Relaxed surfaces of CsPrC2O6 (C2/c)

Miller indices refer to the conventional cell with roughly a = 9.1 Å, b = 9.8 Å, c = 7.3 Å, beta = 111.0°. A slab's termination, or an adsorbate's site, needn't be the most stable one. Unless it was free, the lattice is the bulk crystal's, which may come from another functional.

A (110) slab (8 C, 4 Cs, 24 O and 4 Pr atoms), relaxed in r2SCAN+rVV10:
40
Lattice="6.6479 0 0 -1.8422 7.1351 0 0 0 29.6507" pbc="T T F"
O -0.759 3.04 8.287
Cs 2.433 2.705 8.812
C 5.765 2.589 9.43
O 5.103 1.529 9.767
O 3.871 4.99 10.056
O -0.296 3.214 10.476
O 1.819 5.5 10.809
C 3.085 5.606 10.859
Pr -0.606 5.483 11.125
O 1.298 0.789 11.281
O 3.665 6.32 11.797
C 1.873 1.571 12.159
Pr 5.532 1.594 12.154
O 3.13 1.748 12.164
O 1.113 2.16 13.007
O 5.356 3.964 13
O -0.187 5.812 13.459
C -0.75 4.735 13.908
Cs 2.573 4.569 14.084
O 5.308 0.892 14.517
O -0.776 4.456 15.134
Cs 1.958 0.779 15.566
C 5.281 0.613 15.743
O 2.877 6.671 16.192
O 3.419 3.187 16.643
O 5.823 1.383 16.651
O 1.402 3.6 17.487
C 2.658 3.777 17.492
Pr 5.647 3.754 17.497
O -0.975 6.163 17.854
O 3.234 4.559 18.37
Pr 3.295 7 18.525
C -0.396 6.877 18.792
O 0.87 6.983 18.842
O 4.828 2.134 19.174
O 0.66 0.358 19.595
O -0.572 3.819 19.884
C 5.414 2.759 20.221
Cs 2.098 2.643 20.839
O 5.29 2.308 21.364

A (22-1) slab (16 C, 8 Cs, 48 O and 8 Pr atoms), relaxed in r2SCAN+rVV10:
80
Lattice="6.6479 0 0 2.6893 14.0267 0 0 0 28.3065" pbc="T T F"
O 6.451 5.574 8.054
O 3.548 8.485 8.269
O 1.197 0.48 8.63
Cs 6.73 8.53 8.815
O 8.307 11.289 8.804
Cs 2.707 5.358 8.883
O 3.227 1.398 9.028
C 1.961 1.474 9.043
O 5.339 3.875 8.988
C 6.013 5.003 9.071
O 6.267 12.056 9.347
C 7.53 12.19 9.269
Pr 5.649 1.668 9.433
O 1.332 2.508 9.479
C 3.445 8.767 9.469
Pr 3.846 12.213 9.563
O 8.12 13.281 9.718
O 4.008 9.872 9.981
O 6.18 5.502 10.265
O 2.824 8.038 10.346
O 4.223 13.671 11.434
O 5.541 1.91 11.694
O 3.508 5.054 11.944
O 5.782 8.283 11.855
O 3.173 11.797 11.918
Pr 3.374 9.298 12.34
C 6.353 9.35 12.336
C 3.702 12.917 12.347
Cs 2.064 2.492 12.45
O 7.616 9.462 12.417
Pr 5.758 5.915 12.521
C 2.785 5.915 12.56
O 1.539 5.75 12.749
O 5.579 10.299 12.733
Cs 7.034 12.902 12.664
C 5.381 2.36 12.894
O 3.406 6.963 13.045
O 5.845 3.516 13.232
O 3.7 13.241 13.562
O 4.771 1.66 13.762
O 6.134 7.345 14.544
O 3.246 9.79 14.745
O 5.061 5.488 15.075
O 0.852 2.042 15.261
C 5.524 6.644 15.413
O 2.718 3.254 15.558
Cs 6.561 10.129 15.642
O 8.015 12.732 15.573
C 1.473 3.089 15.746
Pr 5.147 3.089 15.786
Cs 2.193 6.512 15.857
O 5.978 13.569 15.89
C 3.245 10.114 15.959
Pr 3.572 13.732 15.966
C 7.241 13.68 15.971
O 7.397 3.951 16.363
O 3.774 11.234 16.388
O 5.123 0.721 16.452
O 5.364 7.094 16.612
O 2.724 9.36 16.873
O 1.433 0.967 17.961
O 4.725 3.502 18.042
O 2.939 13.159 18.325
O 5.474 9.75 18.589
Pr 3.101 10.818 18.743
C 0.812 0.237 18.837
O 2.925 6.496 18.828
Pr 5.256 7.336 18.874
C 6.064 10.841 19.037
O 7.327 10.975 18.96
C 4.892 4.001 19.236
O 5.566 5.129 19.318
C 2.296 7.53 19.263
O 7.678 7.607 19.279
Cs 1.55 3.646 19.424
Cs 4.176 0.474 19.492
O 5.287 11.742 19.503
O 3.06 8.524 19.677
O 0.71 0.519 20.038
O 4.454 3.43 20.252

A (24-1) slab (20 C, 10 Cs, 60 O and 10 Pr atoms), relaxed in r2SCAN+rVV10 with the first 42 atoms held:
100
Lattice="11.0901 0 0 5.1177 12.9735 0 0 0 27.9471" pbc="T T F"
O 4.415 6.556 11.823
O 5.764 0.886 11.906
O 8.688 1.198 11.944
Pr 7.013 2.985 12.197
Cs 4.044 9.48 12.232
C 13.859 12.9 12.239
O 6.68 11.65 12.408
C 5.436 6.114 12.464
O 12.3 8.322 12.462
O 5.463 4.831 12.708
O 6.366 6.885 12.853
O 8.902 4.278 12.985
O 9.805 6.331 13.13
O 2.968 2.841 13.376
C 9.832 5.048 13.374
O 13.706 12.487 13.43
Cs 11.224 1.683 13.606
Pr 8.255 8.177 13.641
C 6.527 11.236 13.599
O 6.58 9.965 13.894
O 9.504 10.277 13.933
O 10.853 4.607 14.015
O 2.688 4.919 14.053
Cs 4.015 0.228 14.341
C 2.74 3.647 14.348
Pr 12.102 6.706 14.307
O 6.652 2.397 14.517
C 10.525 9.835 14.573
O 6.299 12.043 14.571
O 10.553 8.552 14.817
O 11.456 10.606 14.962
O 13.991 7.998 15.094
O 14.894 10.052 15.239
O 2.587 3.234 15.539
O 8.057 6.562 15.485
C 3.832 8.769 15.483
C 6.498 1.984 15.708
Cs 5.224 5.404 15.715
Pr 13.345 11.898 15.75
O 6.551 0.712 16.003
O 9.476 1.024 16.042
O 4.852 8.328 16.124
O 7.648 4.227 8.242
O 14.54 11.604 8.547
O 5.38 12.685 8.56
C 4.692 11.567 8.796
Cs 5.929 7.054 8.915
O 8.406 8.362 9.143
O 10.699 2.863 9.437
C 7.429 3.824 9.386
O 5.324 10.621 9.386
Pr 9.33 0.898 9.562
O 7.643 2.548 9.758
Cs 9.997 5.932 9.957
O 8.465 10.437 9.967
C 8.49 9.129 10.128
C 11.638 2.497 10.222
Pr 7.101 12.23 10.206
O 12.715 7.818 10.313
O 7.009 4.583 10.36
O 1.498 3.269 10.548
O 11.569 1.281 10.718
O 3.862 0.572 10.766
O 4.717 2.63 11.04
C 4.772 1.347 11.225
Cs 11.225 10.746 11.185
O 8.636 8.691 11.339
O 14.125 12.121 11.254
C 12.548 7.484 11.497
Pr 3.183 4.473 11.651
O 12.602 6.201 11.873
O 7.755 8.683 16.074
Pr 6.085 10.411 16.296
C 7.81 7.4 16.45
O 11.722 6.193 16.608
C 10.468 0.563 16.722
O 6.233 2.762 16.694
Cs 9.132 4.138 16.762
O 15.64 12.254 16.907
O 3.671 0.629 17.229
O 11.378 1.338 17.181
O 7.769 11.615 17.399
O 7.642 7.066 17.634
O 13.348 10.301 17.587
Pr 2.166 2.654 17.741
C 8.72 12.386 17.725
C 11.867 5.755 17.819
O 11.892 4.447 17.98
Cs 10.36 8.952 17.99
O 12.714 12.336 18.189
Pr 5.91 1.012 18.385
O 9.658 12.021 18.51
O 3.944 4.263 18.561
C 12.928 11.059 18.561
O 11.951 6.522 18.804
Cs 3.339 7.83 19.032
C 4.575 3.317 19.151
O 3.888 2.199 19.387
O 5.817 3.28 19.4
O 12.709 10.656 19.705

A (31-1) slab (16 C, 8 Cs, 48 O and 8 Pr atoms), relaxed in r2SCAN+rVV10 with the first 30 atoms held:
80
Lattice="8.6026 0 0 -0.4605 12.0883 0 0 0 28.0293" pbc="T T F"
O 2.525 3.538 11.897
Pr 0.677 1.925 12.124
O 4.684 3.812 12.239
O 7.268 0.538 12.439
C 4.656 8.125 12.438
C 3.486 3.964 12.673
O 0.874 11.55 12.672
O 3.458 8.276 12.872
Pr 7.465 10.163 12.988
O 5.617 8.55 13.214
C 1.867 11.931 13.43
O 2.503 1.108 13.554
Cs 6.582 5.661 13.595
O 3.243 4.511 13.793
O 0.166 8.408 14.026
O 2.626 11.09 14.003
O 0.01 2.899 14.237
Cs 5.273 1.749 14.434
O 0.75 6.302 14.475
C 0.926 7.567 14.599
O 5.778 10.948 14.815
Pr 3.93 9.335 15.042
O 7.937 11.222 15.157
C 8.37 3.446 15.356
O 1.919 7.948 15.357
O 4.588 6.872 15.59
C 6.739 11.373 15.591
O 7.172 3.597 15.79
Pr 2.577 5.485 15.906
O 0.728 3.872 16.132
O 4.686 5.608 7.503
O 3.931 3.519 7.921
C 4.085 4.745 8.223
Cs 6.901 11.258 8.256
O 1.185 12.05 8.581
O 7.124 8.441 9.147
O 0.759 8.377 9.226
O 3.723 5.119 9.449
Pr 5.771 6.591 9.398
C 1.373 0.7 9.541
O 6.311 4.128 9.765
C -0.326 8.665 9.769
O 0.176 0.934 9.972
Pr 4.204 2.735 10.167
O 2.336 1.278 10.271
Cs 2.712 10.272 10.545
C 7.275 4.46 10.562
O 7.559 5.73 10.62
O 8.217 9.204 10.95
O 5.639 1.021 10.956
O 7.891 3.644 11.289
O 4.889 7.555 11.322
Cs 1.667 6.436 11.36
O 5.724 10.996 11.402
C 6.353 0.162 11.58
C 5.503 7.248 16.45
O 5.671 8.502 16.628
Cs 1.586 0.974 16.669
O 3.965 3.766 16.74
O 6.506 11.943 16.708
O 6.217 6.389 17.073
O 3.178 10.294 17.079
O 4.297 1.68 17.41
C 4.581 2.95 17.467
Cs 0.08 9.226 17.485
O 0.917 6.132 17.759
Pr 7.652 4.675 17.862
O 3.077 6.476 18.057
O 5.545 3.282 18.264
C 3.119 10.833 18.261
C 1.881 6.71 18.488
Pr 6.085 0.818 18.632
O 8.133 2.29 18.58
O 2.034 11.121 18.803
O 4.271 11.057 18.882
O 1.608 7.448 19.448
C 7.771 2.665 19.806
Cs 4.494 8.24 19.774
O 7.925 3.891 20.109
O 7.17 1.802 20.526

A (130) slab (16 C, 8 Cs, 48 O and 8 Pr atoms), relaxed in r2SCAN+rVV10 with the first 40 atoms held:
80
Lattice="7.369 0 0 -2.3834 13.7413 0 0 0 31.1537" pbc="T T F"
O 4.849 6.013 12.761
C 2.399 12.348 12.832
O 2.503 2.379 13.124
O 3.378 7.615 13.111
Pr -0.18 5.355 13.162
O 2.159 4.595 13.289
Cs 5.166 10.074 13.534
O -0.307 7.78 13.555
C 2.76 3.498 13.667
O 2.142 11.857 13.974
O -1.202 13.278 14.183
C 0.564 7.895 14.49
Cs 5.527 1.319 14.623
O 3.631 3.613 14.602
O 1.164 6.798 14.868
O -0.054 3.778 15.046
Pr 3.504 6.038 14.995
O 0.821 9.014 15.033
C -1.459 12.786 15.325
O 5.844 5.38 15.396
C 6.444 4.304 15.828
O -0.858 11.71 15.758
O 4.165 8.076 16.121
O 5.04 13.312 16.108
Pr 1.482 11.052 16.158
O 3.821 10.292 16.286
Cs 1.842 2.03 16.531
O 1.355 13.477 16.552
C 4.422 9.195 16.663
O 6.187 3.812 16.97
O 2.844 5.234 17.18
C 2.226 13.592 17.487
Cs -0.18 7.016 17.62
O 5.292 9.31 17.599
O 2.826 12.495 17.865
O 4.866 0.969 18.029
O 1.608 9.475 18.042
Pr 5.166 11.735 17.992
C 2.586 4.742 18.322
O 0.137 11.077 18.393
O 4.303 1.024 8.683
C 3.314 0.701 9.414
O 2.34 1.461 9.743
O 0.995 13.266 10.021
Cs 3.364 4.2 10.18
O -1.595 10.417 10.316
Pr 3.348 13.624 10.406
O -1.881 12.651 10.511
C -1.286 11.489 10.837
O 5.337 2.231 11.015
O 3.833 6.999 11.004
Cs 1.466 9.283 11.24
C 6.509 2.439 11.472
O -0.386 3.607 11.633
O -0.16 1.374 11.758
O -0.396 11.61 11.783
O 3.065 11.723 11.93
Pr 2.008 0.267 11.959
C 4.014 6.903 12.232
O 2.017 13.564 12.528
O 2.969 3.526 18.626
C 0.972 10.187 18.922
Pr 5.361 3.082 19.194
O 1.921 5.368 19.223
O 0.16 1.975 19.396
O 5.382 5.48 19.371
O -1.997 13.483 19.521
C 0.861 0.91 19.682
Cs 3.52 7.808 19.914
O 2.032 1.118 20.139
O 1.153 10.091 20.15
C 6.272 5.601 20.317
O -0.502 4.44 20.642
Pr 1.637 3.466 20.748
O -0.789 6.673 20.838
Cs 1.621 12.89 20.974
O 3.99 3.824 21.133
O 5.029 1.888 21.41
C 4.055 2.648 21.74
O 3.066 2.325 22.471

A (130) slab (24 C, 12 Cs, 72 O and 12 Pr atoms), relaxed in r2SCAN+rVV10 with the first 40 atoms held:
120
Lattice="7.369 0 0 -2.3834 13.7413 0 0 0 37.147" pbc="T T F"
C 6.444 4.304 15.828
O -0.858 11.71 15.758
O 4.165 8.076 16.121
O 5.04 13.312 16.108
Pr 1.482 11.052 16.158
O 3.821 10.292 16.286
Cs 1.842 2.03 16.531
O 1.355 13.477 16.552
C 4.422 9.195 16.663
O 6.187 3.812 16.97
O 2.844 5.234 17.18
C 2.226 13.592 17.487
Cs -0.18 7.016 17.62
O 5.292 9.31 17.599
O 2.826 12.495 17.865
O 4.866 0.969 18.029
O 1.608 9.475 18.042
Pr 5.166 11.735 17.992
C 2.586 4.742 18.322
O 0.137 11.077 18.393
O 3.187 3.665 18.754
C 0.737 10 18.825
O 0.841 0.032 19.118
O 1.716 5.267 19.105
Pr 5.527 3.007 19.155
O 0.498 2.248 19.282
O 5.4 5.433 19.548
Cs 3.504 7.727 19.527
C 1.098 1.151 19.66
O 0.48 9.509 19.967
O 4.505 10.93 20.177
C 6.271 5.547 20.484
O 1.969 1.265 20.595
Cs 1.482 12.713 20.616
O -0.498 4.45 20.861
O 5.653 1.43 21.039
Pr 1.842 3.69 20.989
O -0.841 6.666 21.026
C 4.248 10.439 21.319
O 4.182 3.032 21.39
O 4.335 0.947 8.703
C 3.339 0.637 9.432
O 2.356 1.395 9.728
Cs 3.377 4.145 10.143
O 1.027 13.219 10.075
O -1.566 10.414 10.345
Pr 3.378 13.6 10.458
O -1.846 12.646 10.554
C -1.269 11.48 10.891
O 5.352 2.187 11.043
O 3.93 6.958 10.989
Cs 1.465 9.304 10.992
C 6.488 2.409 11.583
O -0.155 1.353 11.847
O -0.477 3.58 11.849
O -0.409 11.586 11.864
O 3.076 11.66 11.91
Pr 2.046 0.259 11.991
C 3.982 6.883 12.225
O 2.049 13.483 12.609
O 2.587 2.5 12.868
O 4.856 6.082 12.852
C 2.454 12.26 12.861
O 3.194 7.531 13.03
O 2.138 4.686 13.174
O 0.053 7.831 13.242
Pr -0.23 5.417 13.284
C 2.748 3.573 13.516
Cs 5.118 9.895 13.48
O 2.287 11.74 13.999
O -1.097 13.373 14.25
C 0.661 7.953 14.373
O 3.534 3.646 14.533
Cs 5.548 1.378 14.691
O 1.108 6.843 14.915
Pr 3.45 6.064 14.963
O 0.769 9.058 14.969
O -0.022 3.81 15.057
C -1.425 12.812 15.34
O 5.818 5.36 15.385
C 4.748 1.93 21.807
O 4.875 9.383 21.762
O 3.346 10.932 22.09
O 2.555 5.685 22.178
O 2.216 7.9 22.232
Pr -0.126 8.679 22.184
Cs -2.224 13.364 22.456
O -0.211 11.096 22.614
C 2.663 6.79 22.774
O 4.421 1.37 22.898
O 1.037 3.003 23.148
C 0.575 11.169 23.631
Cs 5.575 4.847 23.667
O 3.271 6.911 23.905
Pr 3.553 9.326 23.863
O 1.186 10.056 23.973
O 0.129 7.212 24.117
C 0.87 2.483 24.286
O 5.836 8.66 24.295
O 0.737 12.242 24.279
O 1.275 1.26 24.538
C -0.658 7.859 24.922
Pr 3.661 0.742 25.156
O 0.247 3.083 25.237
O 3.733 3.157 25.283
O 3.801 11.163 25.298
O 3.479 13.389 25.3
C 4.205 12.333 25.564
O -2.028 12.556 26.104
Cs 1.859 5.439 26.155
O -0.607 7.785 26.158
C 4.593 3.263 26.256
O 5.17 2.097 26.593
Pr -0.054 1.143 26.689
O 4.89 4.328 26.802
Cs -0.053 10.598 27.004
O 2.297 1.523 27.072
O 0.968 13.347 27.419
C 2.368 0.364 27.715
O 1.373 0.055 28.444

A (11-1) slab (12 C, 6 Cs, 36 O and 6 Pr atoms), relaxed in r2SCAN+rVV10:
60
Lattice="6.6479 0 0 -2.1164 8.3382 0 0 0 33.9625" pbc="T T F"
Cs 2.654 1.232 9.369
O 3.402 8.106 9.391
O 5.61 1.999 9.776
C 5.904 0.796 10.067
O -0.187 7.047 10.583
O -0.367 4.868 10.676
O 1.688 5.825 10.719
C 0.425 5.905 10.655
Pr 4.111 6.394 11.028
O -0.036 0.576 11.144
O 3.837 4.084 11.958
C 3.161 2.978 12.123
O 3.845 1.89 12.165
Pr -0.539 2.88 12.171
O 1.896 2.969 12.239
O 3.849 7.122 13.189
O -0.212 4.995 13.518
Cs 0.286 8.008 13.495
O 6.188 0.932 13.873
C 3.61 8.074 14.026
C -0.76 4.659 14.628
O 5.337 3.475 14.674
Cs 2.556 4.784 14.924
O 2.91 7.824 15.063
O -0.768 5.435 15.64
O 1.191 0.381 16.182
C 1.8 1.533 16.228
O 3.067 1.622 16.159
Pr 5.479 1.581 16.281
O 1.062 2.581 16.311
O 3.47 5.757 17.651
Pr -0.948 6.757 17.682
C 2.732 6.806 17.735
O 1.465 6.716 17.804
O 3.34 7.957 17.781
O 5.3 2.904 18.322
O 1.621 0.515 18.899
Cs 1.975 3.554 19.039
C 5.292 3.68 19.335
O -0.805 4.863 19.289
C 0.921 0.264 19.936
O -1.656 7.406 20.089
O 4.744 3.344 20.444
Cs 4.245 0.33 20.468
O 0.683 1.216 20.773
O 2.636 5.369 21.723
C 1.37 5.36 21.84
Pr 5.07 5.458 21.791
O 0.687 6.448 21.797
O 0.694 4.254 22.005
O 4.568 7.763 22.819
Pr 0.42 1.944 22.934
O 2.843 2.513 23.243
C 4.107 2.433 23.308
O 4.898 3.47 23.286
O 4.718 1.291 23.379
C -1.373 7.542 23.896
O -1.079 6.339 24.187
O 1.129 0.232 24.571
Cs 1.878 7.106 24.594

A (22-1) slab (16 C, 8 Cs, 48 O and 8 Pr atoms), relaxed in r2SCAN+rVV10 with the first 40 atoms held:
80
Lattice="6.6479 0 0 2.6893 14.0267 0 0 0 30.6041" pbc="T T F"
O 4.6 12.296 12.593
O 5.626 0.811 12.652
O 3.437 10.478 13.035
O 5.981 6.992 13.137
O 3.748 3.644 13.451
Pr 3.639 8.073 13.525
C 6.601 8.072 13.533
O 7.868 8.146 13.541
C 4.015 11.566 13.471
Cs 2.266 1.065 13.552
O 1.743 4.554 13.809
C 3.011 4.628 13.817
Pr 5.972 4.627 13.825
Cs 7.345 11.635 13.798
C 5.596 1.134 13.879
O 5.863 9.056 13.899
O 3.63 5.707 14.213
O 6.174 2.221 14.315
O 3.986 11.888 14.698
O 5.011 0.403 14.757
O 6.443 5.947 15.847
O 3.509 8.488 15.906
O 5.28 4.129 16.289
O 1.175 0.643 16.391
C 5.857 5.216 16.725
O 8.28 11.321 16.705
C 1.795 1.722 16.787
Pr 5.482 1.723 16.779
O 3.062 1.796 16.795
Cs 6.797 8.742 16.806
Cs 2.54 5.285 17.052
C 3.48 8.811 17.134
O 6.275 12.231 17.063
Pr 3.856 12.304 17.079
C 7.542 12.305 17.071
O 1.057 2.706 17.153
O 8.162 13.384 17.467
O 4.058 9.898 17.569
O 5.828 5.539 17.952
O 2.895 8.08 18.011
O 4.39 8.878 9.182
O 6.872 4.348 9.408
O 3.528 6.852 9.689
O 4.12 13.185 9.703
O 8.436 10.054 9.923
O 3.457 0.111 10.039
Cs 7.038 7.301 9.952
C 3.897 8.003 9.978
C 2.19 0.149 10.116
O 5.624 2.614 10.056
C 6.242 3.75 10.302
Cs 2.981 3.973 10.303
Pr 5.869 0.375 10.417
C 7.725 10.948 10.479
O 1.562 1.16 10.612
Pr 4.057 10.843 10.601
O 6.48 10.829 10.695
O 8.373 12.03 10.886
O 3.811 8.425 11.257
O 6.139 4.226 11.513
O 5.314 2.123 19.091
O 3.684 11.952 19.347
O 5.77 8.346 19.718
O 7.663 9.547 19.909
O 3.244 5.189 19.992
Pr 3.438 9.533 20.003
C 6.418 9.428 20.125
Pr 5.585 5.975 20.187
Cs 1.824 2.377 20.301
C 5.212 2.6 20.302
O 5.829 3.736 20.548
C 2.616 6.2 20.488
O 1.349 6.239 20.566
C 3.598 12.373 20.626
O 5.707 10.322 20.681
Cs 7.105 13.076 20.652
O 3.375 7.191 20.901
O 3.967 13.524 20.915
O 4.582 2.002 21.196
O 3.105 11.499 21.422

A (010) slab (12 C, 6 Cs, 36 O and 6 Pr atoms), relaxed in r2SCAN+rVV10:
60
Lattice="7.369 0 0 3.3238 8.5846 0 0 0 30.0776" pbc="T T F"
O 2.885 2.697 8.13
O 4.123 5.887 8.13
Cs 7.189 4.292 8.512
C 2.579 1.886 9.001
C 4.429 6.699 9.001
O 3.326 0.79 9.253
O 3.683 7.795 9.253
Pr 5.527 0 9.601
O 1.553 2.008 9.8
O 5.455 6.576 9.8
O 5.747 2.294 10.322
O 8.631 6.291 10.322
Cs 3.504 4.292 10.993
Pr 1.842 0 11.131
C 6.393 2.016 11.404
C 7.984 6.568 11.404
O 6.841 0.781 11.501
O 7.537 7.804 11.501
O 6.536 2.835 12.339
O 7.841 5.749 12.339
O 2.549 1.58 12.86
O 4.459 7.004 12.86
C 2.772 2.411 13.792
C 4.236 6.174 13.792
O 2.151 3.559 13.851
O 4.857 5.026 13.851
Cs 5.527 0 14.116
Pr 7.189 4.292 14.136
O 3.627 2.172 14.723
O 3.381 6.413 14.723
O 7.312 2.172 15.355
O 7.066 6.413 15.355
Pr 3.504 4.292 15.942
Cs 1.842 0 15.962
O 5.836 3.559 16.226
O 8.542 5.026 16.226
C 6.457 2.411 16.285
C 7.921 6.174 16.285
O 6.234 1.58 17.218
O 8.144 7.004 17.218
O 2.852 2.835 17.738
O 4.156 5.749 17.738
O 3.156 0.781 18.577
O 3.852 7.804 18.577
C 2.708 2.016 18.674
C 4.3 6.568 18.674
Pr 5.527 0 18.946
Cs 7.189 4.292 19.085
O 2.062 2.294 19.756
O 4.946 6.291 19.756
O 5.238 2.008 20.278
O 9.139 6.576 20.278
Pr 1.842 0 20.477
O 7.01 0.79 20.825
O 7.367 7.795 20.825
C 6.264 1.886 21.077
C 8.114 6.699 21.077
Cs 3.504 4.292 21.566
O 6.57 2.697 21.947
O 7.808 5.887 21.947

A (111) slab (12 C, 6 Cs, 36 O and 6 Pr atoms), relaxed in r2SCAN+rVV10:
60
Lattice="6.6479 0 0 -1.5679 10.9787 0 0 0 29.7128" pbc="T T F"
O 5.913 4.27 8.22
O 3.828 4.253 9.088
C 5.102 4.33 9.203
Pr 1.393 4.199 9.448
O -0.119 9.299 9.561
Cs 2.849 8.715 9.848
O 0.884 1.933 10.006
O 5.5 7.359 10.058
O 5.65 4.414 10.401
C -0.431 8.403 10.353
O 1.517 6.012 10.908
C 1.333 2.038 11.216
Cs 4.636 1.689 11.27
O 1.885 3.182 11.522
O -0.017 8.428 11.632
O 1.255 1.109 12.069
C 2.109 6.127 12.083
Pr 5.758 6.161 12.14
O 3.354 6.336 12.152
O 4.039 9.948 12.299
O 1.366 6.047 13.113
C 3.311 10.117 13.347
O 2.046 10.18 13.281
Pr -0.375 10.045 13.397
O 5.527 4.166 13.562
O -1.03 7.613 14.13
O 4.983 2.092 14.183
C 5.538 3.23 14.417
Cs 2.25 3.479 14.424
O 3.94 10.216 14.485
O 1.14 0.763 15.228
Cs 2.83 7.5 15.289
C -0.458 7.749 15.296
O 0.097 8.887 15.53
O 6.11 3.366 15.583
O -0.447 6.813 16.151
Pr 5.455 0.934 16.316
O 3.034 0.799 16.432
C 1.769 0.862 16.366
O 3.714 4.932 16.599
O 1.041 1.031 17.414
O 1.726 4.642 17.561
Pr -0.678 4.817 17.573
C 2.971 4.852 17.63
O 3.825 9.87 17.644
O 5.097 2.55 18.081
O 3.195 7.797 18.191
Cs 0.444 9.29 18.442
C 3.747 8.941 18.497
O 3.563 4.966 18.805
O -0.57 6.565 19.312
C 5.511 2.576 19.36
O -0.42 3.62 19.655
O 4.196 9.046 19.706
Cs 2.231 2.264 19.864
O 5.199 1.68 20.152
Pr 3.687 6.78 20.265
C -0.022 6.649 20.51
O 1.252 6.726 20.625
O -0.833 6.709 21.493

A (120) slab (24 C, 12 Cs, 72 O and 12 Pr atoms), relaxed in r2SCAN+rVV10 with the first 78 atoms held:
120
Lattice="7.369 0 0 -0.7215 19.6677 0 0 0 33.1389" pbc="T T F"
Cs 3.143 15.424 12.54
Pr -0.18 5.61 12.575
O 7.062 8.066 12.594
O 4.932 17.919 12.583
O 3.461 19.556 12.686
O 2.159 4.878 12.816
O 2.503 2.663 12.991
C 4.061 18.557 13.277
C 2.76 3.851 13.357
C 0.564 8.322 13.501
C 5.91 13.284 13.581
O 0.821 9.511 13.866
O 1.164 7.296 14.041
O 6.511 12.286 14.172
O 3.631 4.107 14.264
Pr 3.504 6.564 14.283
O 5.04 13.922 14.274
Cs -0.541 16.417 14.318
O 1.182 0.015 14.471
O 3.804 18.246 14.48
Cs 5.527 1.843 14.634
O -0.054 4.338 14.677
Pr 1.482 11.696 14.669
O 1.355 14.153 14.688
O 5.844 5.975 14.779
O 3.821 10.965 14.91
O 4.165 8.75 15.085
C 6.444 4.977 15.37
C 4.422 9.938 15.45
C 2.226 14.409 15.595
C 0.203 19.371 15.675
O 2.483 15.598 15.96
O 2.826 13.382 16.135
O 0.804 18.372 16.266
O 0.054 0.341 16.368
Cs 1.842 2.836 16.411
O 5.292 10.194 16.358
Pr 5.166 12.651 16.377
O 6.187 4.665 16.574
O 2.844 6.102 16.565
Cs -0.18 7.93 16.728
O 3.738 0.572 16.781
O 1.608 10.425 16.771
Pr 3.143 17.783 16.762
O 0.137 12.062 16.873
O 5.483 17.052 17.004
O 5.827 14.837 17.179
C 0.737 11.063 17.464
C 6.084 16.025 17.544
C 4.609 0.828 17.688
C 2.586 5.79 17.769
O 4.866 2.017 18.054
O 4.488 19.469 18.229
O 3.187 4.792 18.36
O 1.716 6.428 18.462
Cs 3.504 8.923 18.505
O -0.415 16.281 18.451
Pr -0.541 18.738 18.47
O 0.48 10.752 18.668
O 4.505 12.188 18.659
Cs 1.482 14.017 18.821
Pr 5.527 4.202 18.856
O 5.4 6.659 18.875
O 3.27 16.512 18.865
O 1.799 18.148 18.967
O 0.498 3.471 19.098
O 0.841 1.256 19.273
C 1.098 2.444 19.638
C 2.399 17.15 19.558
C 6.271 6.915 19.782
C 4.248 11.877 19.862
O 6.528 8.103 20.147
O 6.871 5.888 20.323
O 1.969 2.7 20.545
O 4.849 10.878 20.453
Pr 1.842 5.157 20.564
O 3.378 12.515 20.556
Cs 5.166 15.01 20.599
O 4.264 0.887 8.794
C 3.254 0.655 9.532
O 2.316 1.482 9.802
Cs 3.475 4.235 9.892
O 2.537 19.187 10.213
O 5.057 7.28 10.472
Pr 4.894 19.508 10.653
O -0.313 18.626 10.758
O -0.198 16.378 10.926
O 5.204 2.238 11.041
O 6.911 3.648 11.342
C 0.195 17.484 11.274
C 6.397 2.491 11.409
C 4.503 7.036 11.558
O 7.081 1.469 11.852
Cs 5.318 10.295 11.93
Pr 1.896 0.435 12.083
O 3.616 7.78 12.139
O 4.83 5.931 12.244
O 1.099 17.698 12.195
O 6.133 13.535 12.381
O 2.177 16.899 20.758
O 4.201 4.835 20.894
O -0.159 12.736 20.944
O 5.415 2.987 21
Pr -0.234 10.332 21.056
Cs 3.713 0.472 21.209
O 1.95 9.298 21.287
C 4.528 3.73 21.581
C 2.634 8.275 21.73
O 2.12 7.118 21.797
C 0.745 12.95 21.865
O 3.827 8.528 22.098
O 1.138 14.056 22.213
O 1.254 11.808 22.38
Pr 3.415 10.926 22.486
O 3.974 3.487 22.667
O 5.772 11.247 22.926
Cs 5.556 6.531 23.247
O 6.715 9.284 23.337
C 5.777 10.111 23.607
O 4.767 9.88 24.345
